Relaxed point defects in CsTlGa2S4 (C2/c)

Each is one defect in a periodic cell, named by the atoms that it adds and removes. Nearby atoms may have rearranged, and its site needn't be the most stable one. Unless it was free, the lattice is the bulk crystal's, which may come from another functional.

Ga in place of one S atom (Cs8Ga17S31Tl8, charge -3), loosely relaxed in r2SCAN:
64
Lattice="0 -10.4428 0 -10.4465 0 0.0258 2.6593 0 -16.2705" pbc="T T T"
S 1.917 -3.23 -14.981
S -3.38 -8.434 -14.943
S -0.682 -5.882 -14.928
S -5.908 -0.67 -14.821
Cs 1.999 -8.503 -14.697
Cs -3.349 -3.264 -14.73
Tl -5.79 -6.012 -14.154
Tl -0.566 -0.758 -14.243
Ga -2.011 -7.215 -13.596
Ga 0.662 -4.55 -13.63
Ga -4.555 -9.797 -13.515
Ga -7.231 -2.002 -13.495
S -0.631 -8.482 -12.311
S 1.922 -5.947 -12.34
S -3.279 -5.83 -12.283
S -5.884 -3.345 -12.27
S -0.734 -3.275 -12.34
S -3.161 -0.68 -12.335
S 1.895 -0.646 -12.266
S -5.878 -8.494 -12.198
Ga -1.977 -9.759 -10.961
Ga -7.265 -4.58 -10.973
Ga 0.636 -2.017 -10.977
Ga -4.534 -7.183 -10.921
Tl -0.645 -5.827 -10.387
Cs -8.57 -8.489 -9.811
Cs -3.345 -3.232 -9.767
S -0.68 -0.686 -9.651
S -3.102 -8.331 -9.568
S -5.918 -5.875 -9.639
S -8.701 -3.465 -9.598
Tl -5.42 -0.235 -9.142
Ga -7.156 -10.17 -7.123
Tl -6.718 -3.057 -6.908
S 0.46 -7.366 -6.779
S -1.943 -4.724 -6.616
S -4.057 -1.882 -6.599
Cs -4.827 -6.996 -6.507
Cs 0.344 -2.07 -6.5
Tl -1.836 -9.503 -5.859
Ga -8.466 -8.742 -5.59
Ga -5.63 -0.475 -5.432
Ga -0.568 -6.018 -5.323
Ga -3.117 -3.358 -5.207
S -7.191 -7.404 -4.071
S 0.605 -9.912 -4.025
S -9.757 -4.65 -4.001
S -6.991 -1.941 -4.021
S -1.934 -7.23 -3.911
S -4.447 -4.673 -3.928
S -4.367 -9.801 -3.841
S -1.801 -2.143 -3.775
Ga -8.435 -6.033 -2.783
Ga -5.793 -3.299 -2.705
Ga -0.55 -8.55 -2.63
Ga -3.183 -0.781 -2.566
Tl -7.166 -9.829 -2.33
Tl -1.934 -4.608 -2.048
Cs -4.592 -7.256 -1.582
Cs -9.59 -2.076 -1.585
S -7.12 -4.702 -1.41
S -9.675 -7.257 -1.27
S -1.841 -9.892 -1.247
S -4.486 -2.083 -1.222

Ga in place of one S atom (Cs8Ga17S31Tl8, charge +2, atomic moments summing to 0.6 μB), loosely relaxed in r2SCAN:
64
Lattice="0 -10.4428 0 -10.4465 0 0.0258 2.6593 0 -16.2705" pbc="T T T"
Tl -5.295 -6.446 -15.263
S -3.083 -8.533 -14.808
S 2.104 -3.315 -14.8
S -5.847 -0.621 -14.801
Cs 1.946 -8.459 -14.693
S -0.53 -5.888 -14.707
Cs -3.288 -3.276 -14.689
Tl -0.713 -0.572 -14.054
Ga -4.512 -9.744 -13.488
Ga -1.906 -7.158 -13.362
Ga 0.599 -4.445 -13.42
Ga -7.188 -1.815 -13.417
Ga -7.231 -5.101 -13.345
S -5.921 -8.466 -12.24
S -5.858 -3.274 -12.193
S -0.72 -3.177 -12.186
S -3.257 -0.664 -12.15
S -0.564 -8.437 -12.051
S -3.233 -5.789 -12.146
S 1.96 -0.555 -12.116
Ga -4.589 -7.154 -10.976
Ga -1.965 -9.758 -10.82
Ga 0.657 -1.942 -10.846
Ga -7.194 -4.414 -10.711
Tl -5.67 -0.366 -10.171
Cs -3.244 -3.226 -9.653
Cs -8.473 -8.425 -9.625
Tl -1.14 -6.288 -9.636
S -5.956 -5.901 -9.598
S -3.349 -8.473 -9.508
S -8.662 -3.381 -9.453
S -0.661 -0.636 -9.498
S 0.568 -7.259 -6.766
S -4.662 -2.044 -6.77
S -7.21 -9.848 -6.679
S -2.009 -4.633 -6.705
Cs -4.64 -7.233 -6.492
Cs 0.628 -1.993 -6.519
Tl -1.898 -9.745 -5.89
Tl -7.09 -4.468 -5.891
Ga -8.535 -8.505 -5.366
Ga -0.649 -5.931 -5.382
Ga -3.325 -3.264 -5.387
Ga -5.853 -0.714 -5.369
S -7.175 -7.226 -4.052
S 0.631 -4.56 -4.088
S -1.95 -1.997 -4.076
S 0.66 -9.859 -4.034
S -4.58 -9.801 -4.039
S -1.985 -7.206 -4.028
S -4.569 -4.633 -4.028
S -7.201 -1.981 -4
Ga -8.531 -5.92 -2.783
Ga -0.637 -8.514 -2.728
Ga -5.8 -3.241 -2.704
Ga -3.293 -0.723 -2.729
Tl -7.132 -9.84 -2.206
Tl -1.994 -4.534 -2.229
Cs -4.501 -7.229 -1.56
Cs -9.8 -1.99 -1.555
S -1.956 -9.841 -1.408
S -7.191 -4.607 -1.427
S -9.808 -7.156 -1.335
S -4.518 -2.005 -1.298

Ga in place of one S atom (Cs8Ga17S31Tl8, charge -2, atomic moments summing to 0.3 μB), relaxed in r2SCAN:
64
Lattice="0 -10.4428 0 -10.4465 0 0.0258 2.6593 0 -16.2705" pbc="T T T"
S -3.386 -8.432 -14.898
S -0.698 -5.893 -14.859
S 1.918 -3.237 -14.937
S -5.913 -0.669 -14.777
Cs 1.981 -8.481 -14.709
Cs -3.338 -3.269 -14.732
Tl -0.549 -0.765 -14.183
Tl -5.761 -6.035 -14.091
Ga 0.664 -4.555 -13.589
Ga -4.558 -9.802 -13.473
Ga -2.027 -7.228 -13.531
Ga -7.228 -2.012 -13.456
S 1.925 -5.939 -12.281
S -0.722 -3.277 -12.29
S -3.175 -0.71 -12.3
S -5.906 -8.505 -12.159
S -0.642 -8.487 -12.245
S -3.291 -5.848 -12.207
S -5.874 -3.34 -12.216
S 1.898 -0.647 -12.226
Ga -1.995 -9.784 -10.933
Ga -4.545 -7.22 -10.868
Ga -7.252 -4.576 -10.924
Ga 0.643 -2.014 -10.931
Tl -0.574 -5.784 -10.344
Cs -8.622 -8.46 -9.815
Cs -3.295 -3.277 -9.781
S -5.918 -5.89 -9.585
S -0.695 -0.696 -9.615
S -3.221 -8.475 -9.502
S -8.664 -3.435 -9.54
Tl -5.573 -0.375 -9.365
Ga -7.206 -10.211 -7.108
S 0.472 -7.313 -6.839
Tl -6.656 -3.283 -6.789
S -4.123 -1.867 -6.653
S -1.948 -4.69 -6.649
Cs -4.721 -7.114 -6.492
Cs 0.36 -2.082 -6.524
Tl -1.798 -9.552 -5.91
Ga -8.476 -8.652 -5.635
Ga -0.57 -5.991 -5.371
Ga -5.623 -0.465 -5.415
Ga -3.125 -3.32 -5.253
S 0.632 -9.875 -4.102
S -7.181 -7.343 -4.138
S -6.994 -1.931 -4.095
S -1.925 -7.218 -3.969
S -9.775 -4.615 -4.031
S -4.473 -4.646 -4.011
S -4.345 -9.767 -3.889
S -1.799 -2.11 -3.837
Ga -8.431 -5.993 -2.824
Ga -0.532 -8.528 -2.683
Ga -5.776 -3.273 -2.745
Ga -3.179 -0.767 -2.6
Tl -7.198 -9.743 -2.355
Tl -1.871 -4.635 -2.1
Cs -4.576 -7.229 -1.561
Cs -9.603 -2.027 -1.569
S -7.118 -4.66 -1.465
S -1.817 -9.875 -1.307
S -9.658 -7.244 -1.322
S -4.503 -2.046 -1.265

Ga in place of one Cs atom (Cs7Ga17S32Tl8, charge +2), loosely relaxed in r2SCAN:
64
Lattice="0 -10.4428 0 -10.4465 0 0.0258 2.6593 0 -16.2705" pbc="T T T"
S -3.053 -8.694 -14.866
S 1.801 -3.107 -14.868
Cs 1.975 -8.498 -14.849
S -0.618 -5.873 -14.841
S -5.829 -0.673 -14.832
Cs -3.328 -3.366 -14.733
Tl -0.687 -0.835 -14.539
Tl -5.893 -5.967 -14.066
Ga -2.055 -7.115 -13.647
Ga -7.064 -2.102 -13.625
Ga -4.513 -9.809 -13.464
Ga 0.692 -4.573 -13.462
S -5.932 -8.51 -12.277
S 1.982 -5.991 -12.272
S -3.245 -5.948 -12.154
S -5.89 -3.313 -12.152
S -0.671 -3.227 -12.206
S -3.174 -0.74 -12.214
S -0.689 -8.264 -11.831
S -8.184 -0.758 -11.796
Ga 0.695 -9.82 -11.246
Ga -4.63 -7.275 -10.888
Ga -7.206 -4.693 -10.872
Ga -2.227 -9.758 -10.812
Ga 0.766 -2.297 -10.803
Cs -3.357 -3.376 -9.74
S -0.443 -0.508 -9.654
S -5.887 -5.957 -9.551
Tl -0.231 -5.854 -9.482
S -3.451 -8.592 -9.392
S -8.509 -3.531 -9.356
Tl -5.824 -0.255 -9.373
S 0.633 -7.17 -6.868
S -1.901 -4.518 -6.755
S -4.554 -1.891 -6.821
S -7.138 -9.76 -6.737
Cs -4.565 -7.093 -6.506
Cs 0.7 -1.877 -6.506
Tl -1.934 -9.692 -5.896
Tl -7.136 -4.484 -5.906
Ga -8.485 -8.395 -5.45
Ga -0.581 -5.87 -5.435
Ga -3.248 -3.169 -5.443
Ga -5.807 -0.628 -5.386
S -9.744 -9.754 -4.103
S -4.539 -9.723 -4.059
S -7.13 -7.132 -4.121
S -1.946 -7.126 -4.095
S -9.759 -4.502 -4.097
S -4.511 -4.511 -4.089
S -1.907 -1.91 -4.097
S -7.142 -1.898 -4.042
Ga -0.568 -8.399 -2.784
Ga -8.485 -5.861 -2.777
Ga -5.789 -3.184 -2.722
Ga -3.257 -0.64 -2.747
Tl -1.961 -4.492 -2.26
Tl -7.237 -9.666 -2.235
Cs -4.546 -7.158 -1.617
Cs -9.753 -1.961 -1.604
S -1.9 -9.753 -1.466
S -7.137 -4.549 -1.461
S -9.709 -7.159 -1.365
S -4.468 -1.938 -1.314

Ga in place of one Cs atom (Cs7Ga17S32Tl8, charge +1, atomic moments summing to 0.6 μB), loosely relaxed in r2SCAN:
64
Lattice="0 -10.4428 0 -10.4465 0 0.0258 2.6593 0 -16.2705" pbc="T T T"
S -3.101 -8.655 -14.79
Cs 1.956 -8.531 -14.797
S -0.636 -5.89 -14.778
Cs -3.268 -3.313 -14.755
S 1.824 -3.133 -14.799
S -5.844 -0.681 -14.765
Tl -0.673 -0.78 -14.079
Tl -5.851 -5.962 -14.02
Ga -1.993 -7.169 -13.494
Ga -7.106 -2.055 -13.485
Ga -4.517 -9.823 -13.411
Ga 0.682 -4.577 -13.428
S -5.937 -8.532 -12.188
S 1.97 -5.995 -12.202
S -3.286 -5.907 -12.162
S -5.849 -3.363 -12.168
S -0.619 -8.565 -12.085
S -0.73 -3.33 -12.106
S -3.278 -0.796 -12.092
S 1.945 -0.684 -12.099
Ga -4.592 -7.25 -10.86
Ga -7.189 -4.654 -10.852
Ga 0.709 -2.166 -10.85
Ga -2.103 -9.806 -10.846
Ga 1.108 -9.41 -10.65
Tl -0.116 -5.864 -9.755
Cs -3.358 -3.392 -9.703
Tl -5.813 -0.146 -9.666
S -0.444 -0.507 -9.588
S -5.895 -5.955 -9.515
S -3.351 -8.577 -9.434
S -8.502 -3.42 -9.417
S 0.643 -7.148 -6.894
S -7.159 -9.758 -6.782
S -1.918 -4.522 -6.769
S -4.552 -1.885 -6.839
Cs -4.549 -7.13 -6.534
Cs 0.699 -1.914 -6.528
Tl -7.155 -4.514 -5.95
Tl -1.948 -9.72 -5.941
Ga -8.5 -8.403 -5.486
Ga -0.593 -5.875 -5.461
Ga -3.264 -3.178 -5.467
Ga -5.832 -0.627 -5.433
S 0.683 -9.778 -4.171
S -4.557 -9.726 -4.094
S -7.129 -7.14 -4.149
S -1.951 -7.133 -4.118
S -4.535 -4.553 -4.144
S 0.675 -4.519 -4.126
S -7.175 -1.908 -4.096
S -1.901 -1.918 -4.13
Ga -0.575 -8.414 -2.819
Ga -8.489 -5.882 -2.795
Ga -5.798 -3.19 -2.797
Ga -3.271 -0.655 -2.795
Tl -7.269 -9.657 -2.298
Tl -2.028 -4.456 -2.303
Cs -4.557 -7.185 -1.577
Cs -9.775 -1.963 -1.564
S -1.904 -9.768 -1.518
S -7.13 -4.554 -1.506
S -9.692 -7.206 -1.389
S -4.477 -1.976 -1.388

Ga in place of one Tl atom (Cs8Ga17S32Tl7, charge +2), loosely relaxed in r2SCAN:
64
Lattice="0 -10.4428 0 -10.4465 0 0.0258 2.6593 0 -16.2705" pbc="T T T"
S -3.061 -8.69 -14.972
S 1.859 -3.168 -14.988
S -0.61 -5.926 -14.852
Cs 2.114 -8.421 -14.82
Cs -3.319 -3.406 -14.797
S -5.835 -0.701 -14.831
Tl -0.658 -0.665 -14.321
Ga -4.444 -9.83 -13.608
Ga -1.916 -7.307 -13.601
Ga 0.704 -4.534 -13.627
Ga -7.223 -2.015 -13.589
S -5.782 -8.404 -12.253
S -3.362 -5.971 -12.258
Ga -5.834 -5.93 -12.301
S -8.305 -5.879 -12.25
S -5.877 -3.451 -12.237
S -0.6 -8.426 -12.118
S -0.616 -3.415 -12.15
S -8.339 -0.692 -12.112
S -3.317 -0.697 -12.122
Ga -1.895 -9.845 -10.891
Ga 0.693 -2.007 -10.924
Ga -4.266 -7.488 -10.759
Ga -7.378 -4.384 -10.74
Tl -0.588 -5.901 -10.016
Tl -5.836 -0.706 -10.047
S -5.824 -5.933 -9.812
Cs -8.479 -8.556 -9.662
Cs -3.202 -3.265 -9.673
S -0.597 -0.71 -9.586
S -3.105 -8.636 -9.337
S -8.547 -3.231 -9.341
S 0.641 -7.115 -6.886
S -4.578 -1.897 -6.85
S -7.167 -9.753 -6.763
S -1.963 -4.531 -6.768
Cs -4.595 -7.11 -6.527
Cs 0.626 -1.887 -6.475
Tl -2.007 -9.762 -5.896
Tl -7.187 -4.475 -5.877
Ga -8.529 -8.406 -5.46
Ga -0.621 -5.866 -5.462
Ga -3.302 -3.181 -5.444
Ga -5.834 -0.632 -5.433
S 0.655 -9.756 -4.14
S -4.568 -9.73 -4.087
S -7.167 -7.139 -4.132
S -1.982 -7.133 -4.136
S -4.564 -4.53 -4.104
S 0.651 -4.506 -4.139
S -7.178 -1.901 -4.093
S -1.955 -1.919 -4.092
Ga -0.611 -8.396 -2.8
Ga -8.516 -5.868 -2.789
Ga -5.824 -3.176 -2.749
Ga -3.298 -0.644 -2.74
Tl -7.205 -9.711 -2.274
Tl -1.92 -4.557 -2.282
Cs -4.578 -7.134 -1.658
Cs -9.781 -1.932 -1.642
S -1.936 -9.742 -1.468
S -7.175 -4.538 -1.492
S -9.781 -7.123 -1.391
S -4.56 -1.905 -1.329

Ga in place of one Tl atom (Cs8Ga17S32Tl7, charge +1, atomic moments summing to 0.6 μB), relaxed in r2SCAN:
64
Lattice="0 -10.4428 0 -10.4465 0 0.0258 2.6593 0 -16.2705" pbc="T T T"
S 1.984 -3.292 -14.957
S -3.201 -8.538 -14.943
Cs 2.097 -8.427 -14.783
S -0.606 -5.918 -14.81
Cs -3.294 -3.381 -14.772
S -5.833 -0.703 -14.794
Tl -0.616 -0.686 -14.228
Ga -4.489 -9.771 -13.561
Ga 0.765 -4.579 -13.559
Ga -1.967 -7.254 -13.545
Ga -7.175 -2.068 -13.53
Ga -5.796 -5.912 -13.148
S -0.605 -8.458 -12.173
S -5.834 -8.376 -12.229
S -8.29 -5.934 -12.22
S -3.366 -5.906 -12.221
S -5.806 -3.456 -12.221
S -0.609 -3.363 -12.199
S -8.366 -0.685 -12.164
S -3.275 -0.693 -12.191
Ga -1.935 -9.807 -10.901
Ga 0.736 -2.025 -10.924
Ga -4.461 -7.284 -10.715
Ga -7.185 -4.559 -10.723
Tl -0.535 -5.852 -10.228
Tl -5.791 -0.651 -10.247
Cs -8.479 -8.555 -9.661
Cs -3.195 -3.258 -9.671
S -0.6 -0.703 -9.614
S -5.83 -5.916 -9.463
S -3.194 -8.587 -9.424
S -8.477 -3.292 -9.429
S 0.617 -7.148 -6.859
S -4.583 -1.899 -6.812
S -7.185 -9.76 -6.715
S -1.976 -4.535 -6.737
Cs -4.56 -7.166 -6.485
Cs 0.638 -1.913 -6.531
Tl -2 -9.781 -5.9
Tl -7.157 -4.486 -5.91
Ga -8.542 -8.409 -5.43
Ga -0.632 -5.877 -5.447
Ga -3.311 -3.189 -5.42
Ga -5.846 -0.639 -5.396
S 0.647 -9.773 -4.11
S -4.577 -9.732 -4.058
S -7.172 -7.147 -4.101
S -1.986 -7.138 -4.098
S -4.572 -4.543 -4.082
S 0.636 -4.509 -4.126
S -7.203 -1.906 -4.07
S -1.952 -1.928 -4.076
Ga -0.619 -8.408 -2.774
Ga -8.527 -5.863 -2.78
Ga -5.842 -3.183 -2.746
Ga -3.306 -0.657 -2.732
Tl -1.927 -4.563 -2.256
Tl -7.243 -9.688 -2.238
Cs -4.577 -7.134 -1.606
Cs -9.785 -1.936 -1.595
S -1.946 -9.757 -1.452
S -7.188 -4.537 -1.478
S -9.784 -7.13 -1.378
S -4.563 -1.925 -1.328

Tl in place of one S atom (Cs8Ga16S31Tl9, charge +1), relaxed in r2SCAN:
64
Lattice="0 -10.4428 0 -10.4465 0 0.0258 2.6593 0 -16.2705" pbc="T T T"
Tl -1.676 -10.162 -15.672
S -3.654 -8.245 -14.774
S -0.644 -5.949 -14.828
Cs 2.087 -8.366 -14.732
S 2.129 -3.452 -14.703
Cs -3.227 -3.299 -14.604
S -6.161 -0.701 -14.432
Tl -5.853 -5.778 -13.82
Tl 0.347 -1.163 -13.814
Ga -2.01 -7.206 -13.464
Ga 0.744 -4.752 -13.453
Ga -4.665 -9.791 -13.356
Ga -7.344 -2.099 -12.964
S -0.551 -8.57 -12.395
S -3.186 -0.705 -12.274
S -0.555 -3.39 -12.168
S -8.402 -6.045 -12.03
S -3.164 -5.879 -12.03
S -5.885 -8.529 -11.925
S -5.758 -3.345 -11.925
Ga 1.116 -2.117 -11.064
Ga -1.772 -9.867 -11.018
Ga -4.393 -7.273 -10.72
Ga -7.073 -4.697 -10.67
Tl -0.323 -5.699 -10.123
Tl -5.285 -0.306 -9.905
S -0.319 -0.739 -9.824
Cs -3.112 -3.261 -9.663
Cs -8.487 -8.592 -9.628
S -3.042 -8.675 -9.482
S -5.743 -6.004 -9.362
S -8.458 -3.453 -9.379
S 0.596 -7.196 -6.779
S -7.15 -9.766 -6.664
S -1.946 -4.54 -6.692
S -4.566 -1.911 -6.741
Cs 0.661 -1.915 -6.614
Cs -4.491 -7.213 -6.493
Tl -7.028 -4.405 -5.997
Tl -1.887 -9.715 -5.877
Ga -8.51 -8.42 -5.392
Ga -0.602 -5.859 -5.389
Ga -3.26 -3.191 -5.382
Ga -5.828 -0.636 -5.329
S -7.147 -7.147 -4.068
S -4.551 -4.556 -4.073
S 0.668 -4.489 -4.08
S -1.873 -1.945 -4.053
S -9.762 -9.783 -4.016
S -4.552 -9.732 -3.995
S -1.961 -7.123 -4.029
S -7.209 -1.909 -4.029
Ga -8.493 -5.838 -2.755
Ga -5.855 -3.214 -2.755
Ga -3.25 -0.684 -2.764
Ga -0.587 -8.392 -2.739
Tl -7.349 -9.545 -2.206
Tl -1.882 -4.525 -2.21
Cs -4.609 -7.022 -1.6
S -1.926 -9.773 -1.43
S -7.168 -4.525 -1.421
S -4.459 -2.039 -1.36
Cs -9.736 -1.94 -1.374
S -9.709 -7.158 -1.347

Tl in place of one S atom (Cs8Ga16S31Tl9, charge +3), relaxed in r2SCAN:
64
Lattice="0 -10.4428 0 -10.4465 0 0.0258 2.6593 0 -16.2705" pbc="T T T"
Tl -5.431 -6.229 -15.071
S -0.622 -5.817 -14.957
S -3.216 -8.396 -14.92
Cs 1.991 -8.419 -14.775
S 2.406 -3.552 -14.801
S -5.851 -0.57 -14.841
Cs -3.402 -3.15 -14.745
Tl -0.955 -0.246 -14.468
Ga 0.418 -4.065 -14.096
Ga -4.566 -9.653 -13.537
Ga -1.989 -7.063 -13.497
Ga -7.105 -1.879 -13.447
S -0.66 -3.129 -12.407
S -0.562 -8.397 -12.303
S -3.226 -0.553 -12.253
S 1.996 -0.503 -12.324
S -5.907 -8.335 -12.241
S -3.199 -5.671 -12.223
S -5.675 -3.064 -12.073
Tl 0.749 -5.652 -11.437
Ga 0.71 -1.814 -11.068
Ga -1.911 -9.663 -10.954
Ga -4.501 -7.045 -11.013
Ga -6.799 -4.101 -10.526
Tl -5.536 -0.352 -10.259
Cs -3.002 -3.186 -9.68
S -0.604 -0.583 -9.664
Cs -8.384 -8.625 -9.581
S -3.263 -8.403 -9.566
S -5.895 -5.863 -9.559
S -8.662 -3.319 -9.624
Tl -1.137 -6.436 -8.912
S -4.62 -2.095 -6.798
S -7.168 -9.925 -6.66
S 0.671 -7.261 -6.745
S -1.933 -4.709 -6.662
Cs -4.622 -7.306 -6.465
Cs 0.685 -2.026 -6.537
Tl -1.99 -9.916 -5.853
Tl -7.106 -4.569 -5.849
Ga -3.336 -3.313 -5.383
Ga -5.828 -0.812 -5.35
Ga -8.489 -8.606 -5.338
Ga -0.573 -6.001 -5.3
S -7.142 -7.285 -4.06
S -1.915 -2.072 -4.098
S -9.772 -9.937 -4.014
S -4.538 -9.893 -4.047
S -1.942 -7.278 -4.021
S -4.543 -4.701 -4.038
S -9.757 -4.609 -4.016
S -7.165 -2.062 -3.979
Ga -0.585 -8.568 -2.716
Ga -8.48 -5.995 -2.74
Ga -5.77 -3.319 -2.681
Ga -3.252 -0.797 -2.727
Tl -7.202 -9.837 -2.178
Tl -1.979 -4.604 -2.209
Cs -4.519 -7.301 -1.667
Cs -9.782 -2.044 -1.558
S -1.925 -9.902 -1.41
S -7.13 -4.696 -1.401
S -9.701 -7.286 -1.32
S -4.434 -2.105 -1.291

Tl in place of one S atom (Cs8Ga16S31Tl9, charge -1), loosely relaxed in r2SCAN:
64
Lattice="0 -10.4428 0 -10.4465 0 0.0258 2.6593 0 -16.2705" pbc="T T T"
S 1.918 -3.195 -14.967
S -3.337 -8.421 -14.937
S -0.68 -5.843 -14.855
S -5.873 -0.642 -14.813
Cs 1.979 -8.451 -14.725
Cs -3.267 -3.247 -14.688
Tl -0.625 -0.649 -14.155
Tl -5.837 -5.904 -14.133
Ga -2.034 -7.179 -13.556
Ga 0.669 -4.484 -13.584
Ga -4.532 -9.75 -13.519
Ga -7.211 -1.982 -13.514
S 1.933 -5.847 -12.263
S -5.843 -3.342 -12.294
S -3.164 -0.67 -12.307
S -5.914 -8.462 -12.217
S -0.665 -8.441 -12.24
S -3.29 -5.828 -12.196
S -0.677 -3.212 -12.233
S 1.953 -0.593 -12.24
Ga -1.987 -9.757 -10.908
Ga -4.558 -7.214 -10.873
Ga -7.195 -4.527 -10.903
Ga 0.703 -1.948 -10.899
Tl -0.725 -5.732 -10.417
Tl -5.929 -0.581 -10.34
Cs -8.71 -8.239 -9.862
Cs -3.329 -3.179 -9.696
S -5.889 -5.875 -9.567
S -0.631 -0.623 -9.582
S -3.301 -8.532 -9.504
S -8.441 -3.224 -9.508
Tl -6.97 -10.004 -7.382
S 0.572 -7.046 -6.864
S -1.895 -4.612 -6.64
S -4.389 -2.132 -6.65
Cs -4.438 -7.156 -6.494
Cs 0.654 -2.078 -6.509
Tl -1.97 -9.888 -5.817
Tl -7.054 -4.526 -5.795
Ga -8.468 -8.462 -5.674
Ga -5.747 -0.768 -5.362
Ga -0.566 -5.925 -5.332
Ga -3.169 -3.344 -5.258
S -9.743 -9.827 -4.153
S -7.112 -7.196 -4.144
S -4.44 -9.865 -3.967
S -1.908 -7.204 -3.985
S -9.743 -4.581 -3.951
S -4.46 -4.69 -3.922
S -7.077 -2.064 -3.943
S -1.815 -2.045 -3.94
Ga -0.511 -8.527 -2.756
Ga -8.413 -5.975 -2.728
Ga -5.739 -3.308 -2.606
Ga -3.191 -0.756 -2.633
Tl -7.289 -9.645 -2.368
Tl -1.935 -4.553 -2.065
Cs -4.521 -7.297 -1.573
Cs -9.657 -1.976 -1.556
S -1.815 -9.85 -1.38
S -9.594 -7.34 -1.332
S -7.095 -4.684 -1.341
S -4.39 -2.082 -1.222

Tl in place of one S atom (Cs8Ga16S31Tl9, charge -3), loosely relaxed in r2SCAN:
64
Lattice="0 -10.4428 0 -10.4465 0 0.0258 2.6593 0 -16.2705" pbc="T T T"
S 1.919 -3.189 -14.979
S -3.409 -8.373 -14.947
S -0.687 -5.855 -14.931
S -5.893 -0.639 -14.823
Cs 2.015 -8.48 -14.688
Cs -3.352 -3.247 -14.716
Tl -0.51 -0.77 -14.294
Tl -5.73 -6.047 -14.183
Ga -2.01 -7.187 -13.593
Ga 0.67 -4.527 -13.645
Ga -4.533 -9.777 -13.518
Ga -7.216 -1.969 -13.496
S -0.611 -8.463 -12.354
S 1.936 -5.915 -12.355
S -3.117 -0.669 -12.381
S -3.28 -5.804 -12.282
S -5.868 -3.308 -12.265
S -0.715 -3.253 -12.339
S -5.863 -8.511 -12.164
S 1.921 -0.623 -12.246
Ga -1.943 -9.741 -11
Ga -7.24 -4.56 -10.984
Ga 0.65 -1.989 -10.968
Ga -4.515 -7.172 -10.917
Tl -0.59 -5.703 -10.406
Cs -8.639 -8.376 -9.848
Cs -3.309 -3.275 -9.759
S -0.681 -0.664 -9.657
S -3.07 -8.329 -9.58
S -5.9 -5.86 -9.644
S -8.692 -3.463 -9.604
Tl -5.239 -0.181 -9.394
Tl -7.27 -10.304 -7.322
S 0.385 -7.365 -6.761
Tl -6.715 -3.183 -6.811
S -1.982 -4.743 -6.592
S -4.07 -1.918 -6.599
Cs -4.831 -7.033 -6.495
Cs 0.297 -2.13 -6.49
Tl -1.883 -9.546 -5.804
Ga -8.532 -8.728 -5.589
Ga -5.615 -0.487 -5.417
Ga -0.616 -6.026 -5.293
Ga -3.136 -3.368 -5.185
S -7.22 -7.405 -4.076
S 0.585 -9.916 -3.996
S -9.777 -4.657 -3.992
S -6.983 -1.946 -3.997
S -1.961 -7.238 -3.868
S -4.459 -4.683 -3.9
S -4.365 -9.814 -3.806
S -1.813 -2.146 -3.76
Ga -8.446 -6.031 -2.777
Ga -5.795 -3.302 -2.671
Ga -0.57 -8.558 -2.605
Ga -3.186 -0.793 -2.531
Tl -7.21 -9.799 -2.329
Tl -1.95 -4.604 -2.031
Cs -4.601 -7.26 -1.577
Cs -9.588 -2.09 -1.586
S -7.132 -4.71 -1.39
S -9.672 -7.268 -1.263
S -1.847 -9.903 -1.207
S -4.467 -2.11 -1.187

Tl in place of one S atom (Cs8Ga16S31Tl9, charge +2, atomic moments summing to 0.5 μB), relaxed in r2SCAN:
64
Lattice="0 -10.4428 0 -10.4465 0 0.0258 2.6593 0 -16.2705" pbc="T T T"
S 2.261 -3.437 -14.974
S -3.164 -8.42 -14.929
S -5.831 -0.605 -14.939
Cs 1.957 -8.354 -14.753
Tl -5.388 -6.226 -14.799
S -0.581 -5.842 -14.85
Cs -3.263 -3.208 -14.747
Tl -0.789 -0.385 -14.333
Ga 0.664 -4.327 -13.761
Ga -4.539 -9.714 -13.622
Ga -7.131 -1.926 -13.585
Ga -1.922 -7.126 -13.462
S -5.927 -8.383 -12.381
S -0.638 -3.101 -12.373
S -5.721 -3.179 -12.261
S -3.242 -0.637 -12.321
S -8.423 -0.525 -12.344
S -0.575 -8.46 -12.208
S -3.207 -5.769 -12.199
Ga 0.727 -1.802 -11.05
Ga -1.986 -9.749 -10.955
Ga -4.575 -7.145 -11.047
Tl 0.559 -5.501 -11.038
Ga -6.956 -4.261 -10.809
Tl -5.722 -0.552 -10.416
S -5.963 -5.895 -9.666
Cs -3.091 -3.259 -9.711
Cs -8.396 -8.602 -9.638
S -3.489 -8.622 -9.623
S -8.486 -3.151 -9.601
S -0.628 -0.606 -9.645
Tl -1.36 -6.683 -8.809
S -4.584 -2.041 -6.788
S -7.158 -9.87 -6.669
S 0.752 -7.162 -6.715
S -1.902 -4.619 -6.647
Cs 0.686 -1.995 -6.572
Cs -4.647 -7.256 -6.527
Tl -1.987 -9.873 -5.844
Tl -7.111 -4.529 -5.829
Ga -3.305 -3.263 -5.377
Ga -5.81 -0.754 -5.365
Ga -8.458 -8.549 -5.329
Ga -0.557 -5.93 -5.289
S -4.522 -9.836 -4.055
S -1.9 -2.007 -4.086
S -9.76 -9.892 -4.039
S -7.1 -7.251 -4.035
S -1.927 -7.235 -4.039
S -9.733 -4.565 -3.986
S -4.529 -4.646 -4.043
S -7.149 -2.006 -4.001
Ga -0.566 -8.519 -2.727
Ga -8.449 -5.957 -2.72
Ga -5.78 -3.278 -2.69
Ga -3.24 -0.735 -2.724
Tl -2.006 -4.496 -2.154
Tl -7.208 -9.76 -2.137
Cs -4.466 -7.244 -1.625
Cs -9.743 -1.997 -1.595
S -1.899 -9.851 -1.418
S -7.107 -4.652 -1.391
S -9.661 -7.28 -1.324
S -4.428 -2.063 -1.32
